Relaxed structures from a DFT study of the reaction Cl* + H* → HCl(g) (recombinative desorption) at neighbouring atoms of two dimers in one row (Si-Cl and Si-H) on otherwise clean Si0.5Ge0.5(001)-2×1, strained to the lattice of Si (−2.0%)

They can include metastable forms and reference structures, such as a clean host or a free molecule. Learned potentials proposed many of the starting structures, and made any amorphous part.

A slab (ClGe56H33Si56), relaxed in r2SCAN+rVV10 with the first 64 atoms held:
146
Lattice="15.3748 0 0 0 15.3748 0 0 0 25" pbc="T T F"
H 1.922 0.803 6.033
H 5.766 0.766 6
H 9.609 0.803 6.033
H 13.453 0.766 6
H 1.922 3.04 6.033
H 9.609 3.04 6.033
H 5.766 3.078 6
H 13.453 3.078 6
H 1.922 4.647 6.033
H 5.766 4.647 6.033
H 9.609 4.61 6
H 13.453 4.61 6
H 1.922 6.884 6.033
H 5.766 6.884 6.033
H 9.609 6.921 6
H 13.453 6.921 6
H 1.922 8.453 6
H 5.766 8.453 6
H 9.609 8.453 6
H 13.453 8.491 6.033
H 13.453 10.728 6.033
H 1.922 10.765 6
H 5.766 10.765 6
H 9.609 10.765 6
H 1.922 12.335 6.033
H 5.766 12.335 6.033
H 9.609 12.297 6
H 13.453 12.335 6.033
H 1.922 14.571 6.033
H 5.766 14.571 6.033
H 9.609 14.609 6
H 13.453 14.571 6.033
Si 1.922 1.922 7.018
Ge 5.766 1.922 7.018
Si 9.609 1.922 7.018
Ge 13.453 1.922 7.018
Si 1.922 5.766 7.018
Si 5.766 5.766 7.018
Ge 9.609 5.766 7.018
Ge 13.453 5.766 7.018
Ge 1.922 9.609 7.018
Ge 5.766 9.609 7.018
Ge 9.609 9.609 7.018
Si 13.453 9.609 7.018
Si 1.922 13.453 7.018
Si 5.766 13.453 7.018
Ge 9.609 13.453 7.018
Si 13.453 13.453 7.018
Si 0 1.922 8.424
Ge 3.844 1.922 8.424
Si 7.687 1.922 8.424
Ge 11.531 1.922 8.424
Ge 0 5.766 8.424
Si 3.844 5.766 8.424
Ge 7.687 5.766 8.424
Ge 11.531 5.766 8.424
Ge 0 9.609 8.424
Si 3.844 9.609 8.424
Si 7.687 9.609 8.424
Si 11.531 9.609 8.424
Ge 0 13.453 8.424
Ge 3.844 13.453 8.424
Si 7.687 13.453 8.424
Si 11.531 13.453 8.424
Si 7.667 -0.001 9.792
Si 15.316 0.026 9.819
Ge 7.679 3.817 9.836
Si 11.601 3.845 9.836
Ge 15.328 3.819 9.849
Si 3.892 3.868 9.788
Ge 3.831 7.689 9.822
Ge 7.657 7.716 9.837
Ge 11.544 7.718 9.844
Si 15.354 7.688 9.821
Si -0.001 11.53 9.816
Ge 3.884 11.503 9.838
Si 7.696 11.527 9.767
Si 11.56 11.529 9.777
Ge 11.545 15.343 9.862
Ge 3.833 15.372 9.875
Ge 1.978 3.814 11.146
Si 1.873 7.714 11.147
Si 1.913 11.508 11.123
Si 9.622 11.526 11.071
Si 1.848 0.023 11.15
Ge 9.668 3.828 11.182
Si 9.594 7.743 11.154
Si 9.56 15.343 11.156
Si 13.456 -0.001 11.308
Ge 5.751 3.845 11.313
Si 13.437 3.847 11.32
Ge 5.739 7.709 11.342
Ge 13.485 7.711 11.312
Ge 5.842 11.518 11.303
Ge 13.47 11.537 11.267
Ge 5.792 15.352 11.324
Si 9.56 13.405 12.45
Si 1.92 1.893 12.522
Si 9.587 1.865 12.516
Ge 1.924 5.785 12.542
Ge 9.673 5.828 12.526
Si 1.912 9.625 12.476
Si 9.613 9.653 12.457
Ge 1.903 13.444 12.5
Si 13.444 1.925 12.69
Si 13.48 13.463 12.722
Ge 5.71 1.917 12.807
Ge 5.762 5.771 12.816
Ge 13.472 5.763 12.821
Si 13.481 9.634 12.761
Ge 5.81 13.427 12.84
Ge 5.789 9.621 12.85
Ge 0.044 1.872 14.045
Ge 11.461 2.091 14.038
Si 0.104 9.543 14.008
Si 7.888 9.645 14.031
Ge 11.43 9.591 13.987
Si 3.69 9.701 14.038
Ge 11.435 13.187 13.959
Ge 7.776 1.756 14.115
Si 3.681 1.991 14.082
Si 0.1 5.924 14.13
Ge 7.815 5.871 14.128
Si 3.746 13.264 14.084
Si 7.876 13.418 14.08
Si 0.04 13.565 14.076
Ge 3.768 5.635 14.224
Ge 11.443 5.967 14.175
Si 2.81 7.699 14.824
Si 0.949 11.563 14.786
Ge 10.472 15.317 14.843
Si 0.957 3.9 14.85
Ge 2.855 15.299 14.885
Ge 8.788 3.814 14.972
Si 8.485 11.521 15.332
Si 8.565 7.807 15.362
Si 0.585 7.771 15.534
Si 8.225 15.252 15.589
Si 11.066 3.907 15.655
Ge 3.22 11.479 15.669
Ge 0.473 15.371 15.692
Ge 3.215 3.739 15.755
Ge 10.941 11.459 15.805
Ge 10.999 7.854 15.876
H 7.716 11.492 16.613
Cl 7.457 7.873 17.136

A slab (Ge56H32Si56), relaxed in r2SCAN+rVV10 with the first 64 atoms held:
144
Lattice="15.3748 0 0 0 15.3748 0 0 0 25" pbc="T T F"
H 1.922 0.803 6.033
H 5.766 0.766 6
H 9.609 0.803 6.033
H 13.453 0.766 6
H 1.922 3.04 6.033
H 9.609 3.04 6.033
H 5.766 3.078 6
H 13.453 3.078 6
H 1.922 4.647 6.033
H 5.766 4.647 6.033
H 9.609 4.61 6
H 13.453 4.61 6
H 1.922 6.884 6.033
H 5.766 6.884 6.033
H 9.609 6.921 6
H 13.453 6.921 6
H 1.922 8.453 6
H 5.766 8.453 6
H 9.609 8.453 6
H 13.453 8.491 6.033
H 13.453 10.728 6.033
H 1.922 10.765 6
H 5.766 10.765 6
H 9.609 10.765 6
H 1.922 12.335 6.033
H 5.766 12.335 6.033
H 9.609 12.297 6
H 13.453 12.335 6.033
H 1.922 14.571 6.033
H 5.766 14.571 6.033
H 9.609 14.609 6
H 13.453 14.571 6.033
Si 1.922 1.922 7.018
Ge 5.766 1.922 7.018
Si 9.609 1.922 7.018
Ge 13.453 1.922 7.018
Si 1.922 5.766 7.018
Si 5.766 5.766 7.018
Ge 9.609 5.766 7.018
Ge 13.453 5.766 7.018
Ge 1.922 9.609 7.018
Ge 5.766 9.609 7.018
Ge 9.609 9.609 7.018
Si 13.453 9.609 7.018
Si 1.922 13.453 7.018
Si 5.766 13.453 7.018
Ge 9.609 13.453 7.018
Si 13.453 13.453 7.018
Si 0 1.922 8.424
Ge 3.844 1.922 8.424
Si 7.687 1.922 8.424
Ge 11.531 1.922 8.424
Ge 0 5.766 8.424
Si 3.844 5.766 8.424
Ge 7.687 5.766 8.424
Ge 11.531 5.766 8.424
Ge 0 9.609 8.424
Si 3.844 9.609 8.424
Si 7.687 9.609 8.424
Si 11.531 9.609 8.424
Ge 0 13.453 8.424
Ge 3.844 13.453 8.424
Si 7.687 13.453 8.424
Si 11.531 13.453 8.424
Si 7.693 0.003 9.776
Si 15.349 0.028 9.803
Ge 7.621 3.818 9.84
Si 11.557 3.844 9.834
Ge 15.285 3.813 9.839
Si 3.846 3.869 9.787
Si 0.019 7.688 9.82
Ge 3.886 7.69 9.815
Ge 7.711 7.712 9.847
Ge 11.592 7.716 9.849
Ge 3.84 11.502 9.837
Si 7.668 11.529 9.788
Si 11.526 11.53 9.777
Si 15.335 11.532 9.822
Ge 3.874 0 9.867
Ge 11.585 15.344 9.861
Si 1.889 0.031 11.121
Ge 1.919 3.813 11.142
Si 1.932 7.723 11.127
Si 1.866 11.513 11.133
Si 9.597 11.53 11.1
Si 9.587 15.361 11.13
Ge 9.606 3.803 11.173
Si 9.657 7.723 11.183
Ge 5.682 3.846 11.324
Si 13.394 3.817 11.306
Ge 5.797 7.704 11.344
Ge 13.541 7.702 11.327
Ge 5.783 11.524 11.307
Ge 13.417 11.538 11.274
Ge 5.837 15.369 11.311
Si 13.518 15.371 11.299
Si 9.579 13.445 12.448
Si 1.926 1.885 12.51
Si 9.593 1.856 12.521
Ge 1.926 5.799 12.513
Si 1.909 9.618 12.476
Si 9.608 9.64 12.488
Ge 1.898 13.47 12.48
Ge 9.644 5.789 12.563
Si 13.439 1.908 12.683
Si 13.496 9.632 12.745
Si 13.484 13.47 12.711
Ge 5.712 1.914 12.807
Ge 13.509 5.725 12.783
Ge 5.779 5.773 12.822
Ge 5.771 9.621 12.842
Ge 5.776 13.446 12.815
Ge 11.463 1.824 14.037
Ge 0.046 2.041 14.026
Si 3.682 9.511 14.049
Ge 11.48 9.486 14.042
Si 0.106 9.707 14.013
Si 0.049 13.28 14.043
Ge 11.452 13.622 13.985
Si 3.678 1.776 14.073
Ge 7.771 1.995 14.131
Si 0.125 5.636 14.12
Si 7.842 9.726 14.071
Si 7.834 13.309 14.051
Si 3.722 13.615 14.079
Ge 7.783 5.669 14.215
Ge 3.757 5.941 14.175
Ge 11.521 5.886 14.193
Si 10.578 3.849 14.845
Si 0.969 7.69 14.8
Ge 2.812 11.568 14.848
Ge 10.551 11.555 14.842
Si 8.705 15.321 14.822
Ge 2.82 3.837 14.909
Si 8.714 7.724 14.874
Ge 0.91 15.319 14.901
Si 0.512 11.494 15.533
Si 0.522 3.834 15.606
Si 3.166 7.795 15.605
Si 8.266 11.531 15.576
Ge 3.287 0.002 15.719
Ge 10.981 0.002 15.703
Ge 8.331 3.796 15.795
Ge 10.987 7.749 15.77

A slab (Ge56H32Si56), relaxed in r2SCAN+rVV10 with the first 64 atoms held:
144
Lattice="15.3748 0 0 0 15.3748 0 0 0 25" pbc="T T F"
H 1.922 0.803 6.033
H 5.766 0.766 6
H 9.609 0.803 6.033
H 13.453 0.766 6
H 1.922 3.04 6.033
H 9.609 3.04 6.033
H 5.766 3.078 6
H 13.453 3.078 6
H 1.922 4.647 6.033
H 5.766 4.647 6.033
H 9.609 4.61 6
H 13.453 4.61 6
H 1.922 6.884 6.033
H 5.766 6.884 6.033
H 9.609 6.921 6
H 13.453 6.921 6
H 1.922 8.453 6
H 5.766 8.453 6
H 9.609 8.453 6
H 13.453 8.491 6.033
H 13.453 10.728 6.033
H 1.922 10.765 6
H 5.766 10.765 6
H 9.609 10.765 6
H 1.922 12.335 6.033
H 5.766 12.335 6.033
H 9.609 12.297 6
H 13.453 12.335 6.033
H 1.922 14.571 6.033
H 5.766 14.571 6.033
H 9.609 14.609 6
H 13.453 14.571 6.033
Si 1.922 1.922 7.018
Ge 5.766 1.922 7.018
Si 9.609 1.922 7.018
Ge 13.453 1.922 7.018
Si 1.922 5.766 7.018
Si 5.766 5.766 7.018
Ge 9.609 5.766 7.018
Ge 13.453 5.766 7.018
Ge 1.922 9.609 7.018
Ge 5.766 9.609 7.018
Ge 9.609 9.609 7.018
Si 13.453 9.609 7.018
Si 1.922 13.453 7.018
Si 5.766 13.453 7.018
Ge 9.609 13.453 7.018
Si 13.453 13.453 7.018
Si 0 1.922 8.424
Ge 3.844 1.922 8.424
Si 7.687 1.922 8.424
Ge 11.531 1.922 8.424
Ge 0 5.766 8.424
Si 3.844 5.766 8.424
Ge 7.687 5.766 8.424
Ge 11.531 5.766 8.424
Ge 0 9.609 8.424
Si 3.844 9.609 8.424
Si 7.687 9.609 8.424
Si 11.531 9.609 8.424
Ge 0 13.453 8.424
Ge 3.844 13.453 8.424
Si 7.687 13.453 8.424
Si 11.531 13.453 8.424
Si 7.665 0 9.788
Si 15.319 0.029 9.813
Ge 7.678 3.819 9.836
Si 11.61 3.846 9.827
Ge 15.338 3.814 9.843
Si 3.899 3.868 9.789
Ge 3.827 7.688 9.818
Ge 11.529 7.718 9.848
Si 15.341 7.685 9.825
Ge 3.883 11.502 9.837
Si 7.696 11.528 9.769
Si 11.561 11.531 9.777
Si 15.371 11.533 9.813
Ge 3.831 -0.001 9.87
Ge 7.653 7.714 9.851
Ge 11.548 15.343 9.859
Si 1.848 0.028 11.147
Ge 1.984 3.813 11.145
Si 1.866 7.717 11.14
Si 1.91 11.51 11.119
Si 9.621 11.534 11.075
Si 9.558 15.355 11.147
Ge 9.676 3.81 11.163
Si 9.587 7.735 11.188
Si 13.467 0.002 11.299
Ge 5.753 3.845 11.321
Si 13.45 3.821 11.307
Ge 5.725 7.7 11.348
Ge 13.466 7.707 11.321
Ge 5.841 11.519 11.299
Ge 13.472 11.544 11.269
Ge 5.785 15.365 11.312
Si 9.59 13.419 12.448
Si 1.923 1.894 12.526
Si 9.6 1.87 12.511
Ge 1.917 5.789 12.531
Si 1.903 9.627 12.469
Si 9.602 9.667 12.475
Ge 1.905 13.447 12.491
Ge 9.625 5.793 12.552
Si 13.441 1.915 12.687
Si 13.491 9.635 12.736
Si 13.496 13.477 12.704
Ge 5.719 1.915 12.809
Ge 13.492 5.735 12.781
Ge 5.757 5.766 12.827
Ge 5.765 9.623 12.836
Ge 5.789 13.436 12.808
Ge 0.04 1.859 14.043
Si 0.098 9.538 14.004
Si 3.674 9.705 14.036
Ge 11.466 9.746 14.013
Ge 11.467 13.305 13.976
Ge 7.791 1.786 14.102
Si 3.69 1.998 14.083
Ge 11.467 2.04 14.051
Si 0.098 5.905 14.12
Si 7.834 9.543 14.07
Si 3.742 13.277 14.076
Si 7.841 13.54 14.056
Si 0.048 13.564 14.067
Ge 3.753 5.64 14.218
Ge 11.491 5.605 14.183
Ge 7.776 5.939 14.191
Si 0.955 3.883 14.849
Si 2.788 7.7 14.815
Si 8.732 11.545 14.812
Si 0.944 11.557 14.779
Ge 10.563 7.698 14.915
Ge 2.854 15.311 14.882
Ge 10.547 15.343 14.858
Ge 8.72 3.852 14.981
Si 0.562 7.76 15.525
Si 8.274 7.813 15.643
Si 8.265 15.301 15.601
Si 11.025 3.779 15.681
Ge 3.214 11.488 15.661
Ge 11.01 11.542 15.698
Ge 0.473 15.363 15.69
Ge 3.213 3.745 15.751

A slab (ClGe56H35Si56), relaxed in r2SCAN+rVV10 with the first 64 atoms held:
148
Lattice="15.3748 0 0 0 15.3748 0 0 0 25" pbc="T T F"
H 1.922 0.803 6.033
H 5.766 0.766 6
H 9.609 0.803 6.033
H 13.453 0.766 6
H 1.922 3.04 6.033
H 9.609 3.04 6.033
H 5.766 3.078 6
H 13.453 3.078 6
H 1.922 4.647 6.033
H 5.766 4.647 6.033
H 9.609 4.61 6
H 13.453 4.61 6
H 1.922 6.884 6.033
H 5.766 6.884 6.033
H 9.609 6.921 6
H 13.453 6.921 6
H 1.922 8.453 6
H 5.766 8.453 6
H 9.609 8.453 6
H 13.453 8.491 6.033
H 13.453 10.728 6.033
H 1.922 10.765 6
H 5.766 10.765 6
H 9.609 10.765 6
H 1.922 12.335 6.033
H 5.766 12.335 6.033
H 9.609 12.297 6
H 13.453 12.335 6.033
H 1.922 14.571 6.033
H 5.766 14.571 6.033
H 9.609 14.609 6
H 13.453 14.571 6.033
Si 1.922 1.922 7.018
Ge 5.766 1.922 7.018
Si 9.609 1.922 7.018
Ge 13.453 1.922 7.018
Si 1.922 5.766 7.018
Si 5.766 5.766 7.018
Ge 9.609 5.766 7.018
Ge 13.453 5.766 7.018
Ge 1.922 9.609 7.018
Ge 5.766 9.609 7.018
Ge 9.609 9.609 7.018
Si 13.453 9.609 7.018
Si 1.922 13.453 7.018
Si 5.766 13.453 7.018
Ge 9.609 13.453 7.018
Si 13.453 13.453 7.018
Si 0 1.922 8.424
Ge 3.844 1.922 8.424
Si 7.687 1.922 8.424
Ge 11.531 1.922 8.424
Ge 0 5.766 8.424
Si 3.844 5.766 8.424
Ge 7.687 5.766 8.424
Ge 11.531 5.766 8.424
Ge 0 9.609 8.424
Si 3.844 9.609 8.424
Si 7.687 9.609 8.424
Si 11.531 9.609 8.424
Ge 0 13.453 8.424
Ge 3.844 13.453 8.424
Si 7.687 13.453 8.424
Si 11.531 13.453 8.424
Si 7.694 0.003 9.778
Si 15.343 0.028 9.806
Ge 7.629 3.818 9.844
Si 11.558 3.839 9.832
Ge 15.292 3.812 9.837
Si 3.853 3.87 9.789
Si 0.015 7.687 9.821
Ge 3.88 7.689 9.814
Ge 7.703 7.713 9.847
Ge 11.578 7.717 9.849
Ge 3.84 11.503 9.837
Si 7.674 11.528 9.784
Si 11.534 11.529 9.773
Si 15.339 11.534 9.819
Ge 3.868 0.003 9.864
Ge 11.577 15.344 9.866
Si 1.884 0.034 11.122
Ge 1.924 3.818 11.142
Si 1.928 7.722 11.129
Si 1.869 11.515 11.134
Si 9.605 11.515 11.091
Si 9.582 15.349 11.146
Ge 9.615 3.792 11.18
Si 9.644 7.717 11.187
Ge 5.831 0.007 11.302
Si 13.4 3.81 11.298
Ge 5.689 3.856 11.329
Ge 5.788 7.696 11.345
Ge 13.529 7.708 11.321
Ge 5.788 11.524 11.299
Ge 13.427 11.546 11.271
Si 13.51 15.369 11.306
Si 9.614 13.42 12.437
Si 9.594 1.847 12.543
Si 1.926 1.889 12.507
Ge 1.925 5.8 12.521
Ge 9.608 5.778 12.545
Si 1.909 9.619 12.475
Si 9.614 9.637 12.481
Ge 1.897 13.473 12.483
Si 13.438 1.91 12.688
Si 13.504 9.637 12.736
Si 13.472 13.473 12.723
Ge 5.715 1.921 12.81
Ge 13.525 5.721 12.762
Ge 5.789 5.773 12.84
Ge 5.758 9.625 12.83
Ge 5.758 13.457 12.792
Ge 0.049 2.038 14.024
Si 3.679 9.512 14.049
Ge 11.471 9.635 13.99
Si 0.109 9.704 14.01
Si 7.843 9.653 14.027
Si 0.045 13.277 14.044
Si 7.833 13.416 13.992
Ge 11.43 13.561 13.987
Si 3.676 1.788 14.07
Ge 11.468 1.818 14.059
Si 0.122 5.63 14.127
Ge 11.513 5.779 14.13
Si 3.722 13.626 14.082
Ge 7.763 2.025 14.162
Ge 7.822 5.706 14.19
Ge 3.76 5.95 14.182
Si 8.753 0.005 14.838
Si 0.963 7.687 14.802
Ge 2.817 11.574 14.844
Ge 2.817 3.848 14.913
Si 10.522 3.804 14.889
Ge 0.912 15.314 14.898
Si 8.388 7.748 15.284
Si 8.44 11.552 15.276
Ge 10.871 11.589 15.28
Ge 10.821 7.745 15.36
Si 0.519 11.491 15.528
Si 0.519 3.828 15.61
Si 3.158 7.801 15.611
Ge 3.289 0.014 15.719
Ge 11.027 15.346 15.692
Ge 8.277 3.842 15.814
H 7.853 11.57 16.645
H 11.444 11.582 16.704
H 11.389 7.793 16.783
Cl 7.595 7.868 17.202

A slab (ClGe56H33Si56), relaxed in r2SCAN+rVV10 with the first 64 atoms held:
146
Lattice="15.3748 0 0 0 15.3748 0 0 0 25" pbc="T T F"
H 1.922 0.803 6.033
H 5.766 0.766 6
H 9.609 0.803 6.033
H 13.453 0.766 6
H 1.922 3.04 6.033
H 9.609 3.04 6.033
H 5.766 3.078 6
H 13.453 3.078 6
H 1.922 4.647 6.033
H 5.766 4.647 6.033
H 9.609 4.61 6
H 13.453 4.61 6
H 1.922 6.884 6.033
H 5.766 6.884 6.033
H 9.609 6.921 6
H 13.453 6.921 6
H 1.922 8.453 6
H 5.766 8.453 6
H 9.609 8.453 6
H 13.453 8.491 6.033
H 13.453 10.728 6.033
H 1.922 10.765 6
H 5.766 10.765 6
H 9.609 10.765 6
H 1.922 12.335 6.033
H 5.766 12.335 6.033
H 9.609 12.297 6
H 13.453 12.335 6.033
H 1.922 14.571 6.033
H 5.766 14.571 6.033
H 9.609 14.609 6
H 13.453 14.571 6.033
Si 1.922 1.922 7.018
Ge 5.766 1.922 7.018
Si 9.609 1.922 7.018
Ge 13.453 1.922 7.018
Si 1.922 5.766 7.018
Si 5.766 5.766 7.018
Ge 9.609 5.766 7.018
Ge 13.453 5.766 7.018
Ge 1.922 9.609 7.018
Ge 5.766 9.609 7.018
Ge 9.609 9.609 7.018
Si 13.453 9.609 7.018
Si 1.922 13.453 7.018
Si 5.766 13.453 7.018
Ge 9.609 13.453 7.018
Si 13.453 13.453 7.018
Si 0 1.922 8.424
Ge 3.844 1.922 8.424
Si 7.687 1.922 8.424
Ge 11.531 1.922 8.424
Ge 0 5.766 8.424
Si 3.844 5.766 8.424
Ge 7.687 5.766 8.424
Ge 11.531 5.766 8.424
Ge 0 9.609 8.424
Si 3.844 9.609 8.424
Si 7.687 9.609 8.424
Si 11.531 9.609 8.424
Ge 0 13.453 8.424
Ge 3.844 13.453 8.424
Si 7.687 13.453 8.424
Si 11.531 13.453 8.424
Si 7.689 0.001 9.776
Si 15.349 0.03 9.798
Ge 7.623 3.818 9.844
Si 11.554 3.838 9.835
Ge 15.284 3.814 9.841
Si 3.849 3.871 9.79
Si 0.023 7.685 9.817
Ge 3.886 7.687 9.813
Ge 3.84 11.502 9.835
Si 7.672 11.527 9.786
Si 11.532 11.529 9.772
Si 15.338 11.531 9.82
Ge 3.863 0.004 9.86
Ge 7.717 7.718 9.861
Ge 11.588 7.719 9.853
Ge 11.579 15.343 9.862
Si 1.883 0.035 11.121
Ge 1.918 3.82 11.143
Si 1.934 7.718 11.127
Si 1.869 11.511 11.132
Si 9.606 11.508 11.094
Si 9.582 15.361 11.138
Ge 9.61 3.801 11.18
Si 9.666 7.714 11.211
Ge 5.823 0.015 11.295
Si 13.519 0.006 11.289
Si 13.39 3.819 11.307
Ge 5.684 3.865 11.33
Ge 5.789 7.69 11.345
Ge 13.545 7.686 11.317
Ge 5.784 11.517 11.302
Ge 13.421 11.531 11.27
Si 9.583 13.421 12.428
Si 9.587 1.849 12.536
Si 1.921 1.889 12.506
Ge 1.922 5.8 12.526
Si 1.908 9.615 12.471
Si 9.602 9.654 12.518
Ge 1.893 13.471 12.476
Ge 9.613 5.771 12.572
Si 13.432 1.909 12.684
Si 13.505 9.615 12.728
Si 13.503 13.478 12.685
Ge 5.705 1.926 12.804
Ge 13.486 5.72 12.791
Ge 5.748 9.613 12.831
Ge 5.731 13.462 12.776
Ge 5.799 5.777 12.853
Ge 11.472 13.64 13.945
Ge 11.457 1.838 14.047
Ge 0.041 2.04 14.023
Ge 11.515 9.393 14.048
Si 7.818 9.6 14.045
Si 0.107 9.693 14.001
Si 0.048 13.277 14.04
Si 7.795 13.438 13.981
Si 3.67 1.791 14.068
Si 0.108 5.63 14.123
Si 3.671 9.507 14.051
Si 3.708 13.626 14.083
Ge 7.748 2.056 14.152
Ge 7.828 5.746 14.207
Ge 11.491 5.893 14.195
Ge 3.762 5.952 14.186
Si 8.716 0.028 14.821
Si 0.959 7.678 14.805
Ge 10.781 11.524 14.814
Ge 2.807 11.57 14.84
Ge 2.815 3.852 14.912
Si 10.549 3.86 14.853
Ge 0.908 15.318 14.896
Si 8.387 11.544 15.218
Si 8.485 7.75 15.329
Si 0.507 11.483 15.52
Si 0.516 3.83 15.605
Si 3.153 7.799 15.616
Ge 3.284 0.017 15.719
Ge 10.994 15.37 15.693
Ge 8.306 3.859 15.795
Ge 10.953 7.722 15.8
H 8.032 11.59 16.663
Cl 7.498 7.87 17.172
